Relaxed structures from a DFT study of these cases, among others:
- the reaction Zr(CH3)3* + F* + CH4(g) → Zr(CH3)4* + HF(g) at a top Zr atom (originally bonded to 6 F) on β-ZrF4(100)
- the reaction Zr* + 4 F* + 4 Al(CH3)3(g) → Zr vacancy + Zr(CH3)4(g) + 4 AlF(CH3)2(g) at a top Zr atom (originally bonded to 6 F) on β-ZrF4(100)
- a top Zr atom (originally bonded to 6 F) carrying 3 CH3 (the surface has 3 F fewer) on β-ZrF4(100)
- the reaction Zr* + 4 F* + 4 CH4(g) → Zr vacancy + Zr(CH3)4(g) + 4 HF(g) at a top Zr atom (originally bonded to 6 F) on β-ZrF4(100)
- the reaction Zr* + 4 F* → Zr vacancy + ZrF4(g) at a top Zr atom (originally bonded to 6 F) on β-ZrF4(100)
- the reaction Zr(CH3)4* → Zr vacancy + Zr(CH3)4(g) at a top Zr atom (originally bonded to 6 F) on β-ZrF4(100)
- a top Zr atom (originally bonded to 6 F) carrying 4 CH3 (the surface has 4 F fewer) on β-ZrF4(100)
- the etch reaction ZrF4(s) + 4 CH4(g) → Zr(CH3)4(g) + 4 HF(g) of bulk ZrF4 (C2/c)

They can include metastable forms and reference structures, such as a clean host or a free molecule. Learned potentials proposed many of the starting structures, and made any amorphous part.

A slab (C4F124H12Zr32), relaxed in r2SCAN+rVV10 with the first 54 atoms held:
172
Lattice="12.5928 0 0 3.1541 12.1914 0 0 0 32.5" pbc="T T F"
F 8.293 0.229 6.013
F 3.203 1.425 6
F 3.574 6.325 6.014
F 11.076 7.521 6
F 10.513 4.226 6.604
F 6.764 6.041 6.618
F 5.794 10.322 6.604
F 14.638 12.137 6.618
F 1.495 4.386 6.896
F 9.369 10.482 6.896
F 5.878 0.895 7.079
F 13.751 6.991 7.079
F 4.005 3.724 7.285
F 11.879 9.819 7.285
Zr 4.113 1.719 7.613
Zr 2.83 5.574 7.57
Zr 11.987 7.815 7.613
Zr 10.704 11.67 7.57
F 10.845 2.102 8.087
F 6.126 8.197 8.088
F 8.74 5.354 8.188
F 4.021 11.45 8.188
F 11.486 5.972 8.32
F 6.767 12.068 8.32
F 4.787 5.819 8.4
F 12.66 11.915 8.4
Zr 11.532 0.152 8.48
Zr 10.416 4.125 8.471
Zr 6.812 6.248 8.48
Zr 5.697 10.221 8.471
F 7.436 0.999 9.049
F 2.662 2.151 9
F 2.717 7.094 9.049
F 10.536 8.247 9.001
F 0.376 1.393 9.327
F 5.309 2.244 9.284
F 8.855 3.015 9.265
F 12.305 3.808 9.312
F 6.688 4.335 9.289
F 8.249 7.488 9.327
F 13.182 8.34 9.285
F 4.135 9.111 9.265
F 7.586 9.904 9.312
F 14.561 10.431 9.289
F 2.225 4.56 9.396
F 10.1 10.656 9.396
F 10.72 0.757 10.428
Zr 7.088 2.545 10.386
Zr 1.327 2.974 10.4
F 10.132 5.055 10.414
F 6.001 6.853 10.428
Zr 2.369 8.641 10.386
Zr 9.201 9.069 10.4
F 5.413 11.15 10.414
F 1.838 1.189 11.439
F 3.13 3.346 11.426
F 14.093 7.051 11.425
F 9.702 7.306 11.446
F 6.189 0.973 11.464
F 8.641 1.632 11.493
F 12.279 2.451 11.55
F 8.036 4.036 11.471
F 3.924 7.744 11.526
F 7.536 8.572 11.533
F 10.977 9.452 11.498
F 3.318 10.139 11.48
F 8.698 10.746 11.534
F 5.629 3.469 11.57
F 13.392 4.622 11.565
F 13.516 9.602 11.569
Zr 9.385 5.394 12.336
F 7.503 6.187 12.316
Zr 4.67 11.489 12.345
F 12.214 0.087 12.367
Zr 10.613 1.473 12.373
F 10.305 3.499 12.382
Zr 5.894 7.553 12.36
F 5.561 9.584 12.432
F 11.385 5.724 12.734
F 5.106 5.698 12.807
F 6.693 11.779 12.759
F 12.985 11.79 12.805
F 2.704 5.226 13.072
F 12.502 7.908 13.099
F 10.584 11.289 13.141
Zr 4.263 3.804 13.154
Zr 13.386 5.987 13.165
Zr 12.174 9.921 13.17
Zr 8.692 12.082 13.175
F 4.595 1.782 13.261
F 2.526 2.876 13.832
F 1.525 0.599 13.937
F 9.394 6.762 13.949
F 6.913 1.282 13.972
F 9.307 1.825 13.988
F 11.84 1.906 14.046
F 8.651 4.351 14.034
F 2.189 7.357 13.975
F 7.109 7.942 14.006
F 8.395 10.116 13.971
F 6.221 3.676 14.071
F 4.629 7.907 14.074
F 10.574 8.939 14.067
F 14.092 9.746 14.146
F 3.903 10.396 14.103
F 13.029 4.237 14.156
Zr 7.799 2.765 15.116
F 4.075 4.472 15.101
F 12.707 6.507 15.116
Zr 8.846 8.406 15.127
Zr 3.101 8.772 15.106
F 12.028 10.706 15.145
F 4.988 0.096 15.163
Zr 0.999 2.26 15.165
F 2.885 1.546 15.946
F 8.209 0.931 16.206
F 6.074 2.25 16.25
F 9.558 3.098 16.194
F 8.012 6.823 16.161
F 3.499 6.974 16.164
F 10.474 7.6 16.237
F 7.278 9.223 16.226
H 11.933 0.328 16.293
F 1.875 3.807 16.348
F 9.702 10.001 16.263
H 4.148 11.85 16.259
F 14.058 8.514 16.382
C 0.399 0.545 16.467
F 12.112 3.025 16.5
F 7.442 4.302 16.472
F 4.406 9.402 16.547
Zr 11.206 11.238 17.034
Zr 4.525 1.141 17.059
Zr 3.348 5.091 17.071
F 11.333 5.443 17.121
F 5.363 5.532 17.116
Zr 12.377 7.296 17.062
F 6.51 11.549 17.163
F 14.044 6.074 17.329
F 11.895 9.296 17.435
F 13.185 11.622 17.405
H 0.522 0.808 17.524
F 4.096 3.171 17.484
F 9.362 12.153 17.478
Zr 10.75 3.614 17.871
Zr 7.311 5.83 17.958
Zr 6.161 9.686 17.969
F 6.13 7.655 18.153
F 9.045 4.537 18.416
F 10.217 1.786 18.532
H 14.816 9.518 18.64
F 8.573 7.05 18.711
F 4.269 1.04 18.921
F 3.388 5.326 18.93
F 12.18 7.132 18.92
F 7.711 9.878 19.016
F 11.334 11.475 18.968
F 4.808 10.183 19.19
F 11.911 3.844 19.338
F 6.581 5.011 19.49
C 14.301 9.839 19.55
H 0.763 0.317 19.638
Zr 13.709 11.969 19.559
H 13.414 9.213 19.697
C 12.486 0.601 20.236
H 12.509 1.682 20.402
H 14.978 9.657 20.392
H 0.031 0.122 21.217
H 8.45 0.446 21.327
C 9.442 0.002 21.438
H 12.458 11.186 21.853
H 10.019 0.588 22.16

A slab (C4F124H12Zr32), relaxed in r2SCAN+rVV10 with the first 54 atoms held:
172
Lattice="12.5928 0 0 3.1541 12.1914 0 0 0 32.5" pbc="T T F"
F 8.293 0.229 6.013
F 3.203 1.425 6
F 3.574 6.325 6.014
F 11.076 7.521 6
F 10.513 4.226 6.604
F 6.764 6.041 6.618
F 5.794 10.322 6.604
F 14.638 12.137 6.618
F 1.495 4.386 6.896
F 9.369 10.482 6.896
F 5.878 0.895 7.079
F 13.751 6.991 7.079
F 4.005 3.724 7.285
F 11.879 9.819 7.285
Zr 4.113 1.719 7.613
Zr 2.83 5.574 7.57
Zr 11.987 7.815 7.613
Zr 10.704 11.67 7.57
F 10.845 2.102 8.087
F 6.126 8.197 8.088
F 8.74 5.354 8.188
F 4.021 11.45 8.188
F 11.486 5.972 8.32
F 6.767 12.068 8.32
F 4.787 5.819 8.4
F 12.66 11.915 8.4
Zr 11.532 0.152 8.48
Zr 10.416 4.125 8.471
Zr 6.812 6.248 8.48
Zr 5.697 10.221 8.471
F 7.436 0.999 9.049
F 2.662 2.151 9
F 2.717 7.094 9.049
F 10.536 8.247 9.001
F 0.376 1.393 9.327
F 5.309 2.244 9.284
F 8.855 3.015 9.265
F 12.305 3.808 9.312
F 6.688 4.335 9.289
F 8.249 7.488 9.327
F 13.182 8.34 9.285
F 4.135 9.111 9.265
F 7.586 9.904 9.312
F 14.561 10.431 9.289
F 2.225 4.56 9.396
F 10.1 10.656 9.396
F 10.72 0.757 10.428
Zr 7.088 2.545 10.386
Zr 1.327 2.974 10.4
F 10.132 5.055 10.414
F 6.001 6.853 10.428
Zr 2.369 8.641 10.386
Zr 9.201 9.069 10.4
F 5.413 11.15 10.414
F 14.078 7.021 11.393
F 9.71 7.269 11.441
F 3.3 10.186 11.413
F 6.233 0.975 11.49
F 1.83 1.207 11.486
F 8.651 1.633 11.474
F 3.104 3.361 11.485
F 5.621 3.492 11.535
F 8.033 4.037 11.475
F 3.903 7.749 11.507
F 10.946 9.429 11.499
F 8.635 10.756 11.541
F 12.28 2.455 11.584
F 13.425 4.621 11.571
F 7.589 8.536 11.558
F 13.503 9.568 11.565
F 5.595 9.576 12.285
Zr 4.652 11.469 12.326
F 12.205 0.109 12.393
Zr 10.588 1.455 12.365
F 10.287 3.469 12.401
Zr 9.388 5.381 12.352
F 7.491 6.171 12.389
Zr 5.891 7.565 12.379
F 12.962 11.781 12.748
F 5.079 5.679 12.764
F 11.404 5.651 12.775
F 6.632 11.78 12.809
Zr 13.421 6.051 13.136
F 12.419 7.875 13.053
F 10.563 11.276 13.072
F 4.621 1.788 13.156
Zr 4.317 3.813 13.154
F 2.682 5.169 13.218
Zr 12.165 9.918 13.186
Zr 8.662 12.059 13.18
F 9.426 6.74 13.943
F 2.153 7.443 13.891
F 3.945 10.345 13.904
F 9.228 1.759 13.968
F 2.624 2.793 13.96
F 6.277 3.593 14.024
F 4.669 7.907 14.008
F 7.152 8.015 14.016
F 1.413 0.614 14.06
F 11.762 1.852 14.15
F 13.017 4.072 14.064
F 8.654 4.313 14.066
F 10.588 8.939 14.128
F 13.977 9.749 14.126
F 8.435 10.175 14.085
F 6.844 1.132 14.152
Zr 0.976 2.369 15.042
F 4.638 0.194 15.099
F 4.181 4.423 15.115
F 12.78 6.382 15.087
F 11.944 10.824 15.146
Zr 7.799 2.705 15.163
Zr 8.862 8.34 15.159
Zr 3.128 8.877 15.21
H 14.727 11.456 15.89
F 9.684 3.063 16.113
F 7.998 6.692 16.099
F 3.458 6.918 16.124
F 5.938 2.226 16.231
F 1.809 3.943 16.183
F 10.488 7.44 16.228
H 3.889 11.344 16.205
F 2.378 1.438 16.284
F 9.729 9.874 16.327
C 2.927 10.83 16.301
F 8.179 0.994 16.359
F 13.991 8.386 16.366
F 4.825 9.029 16.424
F 7.424 9.11 16.394
F 7.48 4.158 16.566
F 12.289 2.471 16.675
Zr 4.374 1.103 17.017
Zr 3.363 5.106 17.05
F 11.545 5.2 16.958
Zr 12.389 7.219 17.042
F 5.403 5.482 17.137
Zr 11.127 11.202 17.06
F 6.446 11.461 17.215
F 9.233 12.084 17.296
F 3.919 3.108 17.403
F 11.896 9.253 17.398
H 15.332 10.653 17.363
F 14.068 6.055 17.454
F 13.075 11.653 17.499
Zr 10.82 3.497 17.839
Zr 7.376 5.788 17.967
Zr 6.149 9.575 18.024
F 6.196 7.54 18.312
F 9.207 4.56 18.352
F 10.071 1.807 18.584
F 8.664 7.04 18.62
H 0.456 0.695 18.752
F 4.333 1.01 18.89
F 3.465 5.275 18.915
F 11.995 7.009 18.862
H 14.42 9.233 18.978
F 11.166 11.407 18.989
F 4.63 9.936 19.098
F 7.609 9.869 19.186
F 11.992 3.745 19.294
F 6.754 4.886 19.502
Zr 13.678 11.923 19.549
C 12.574 0.52 19.726
C 13.967 9.746 19.833
H 13.018 9.251 20.068
H 3.746 11.966 20.249
H 12.61 1.454 20.296
H 14.64 9.591 20.685
C 9.566 0.355 21.419
H 8.511 0.092 21.517
H 9.678 1.43 21.594
H 13.277 12.025 22.211
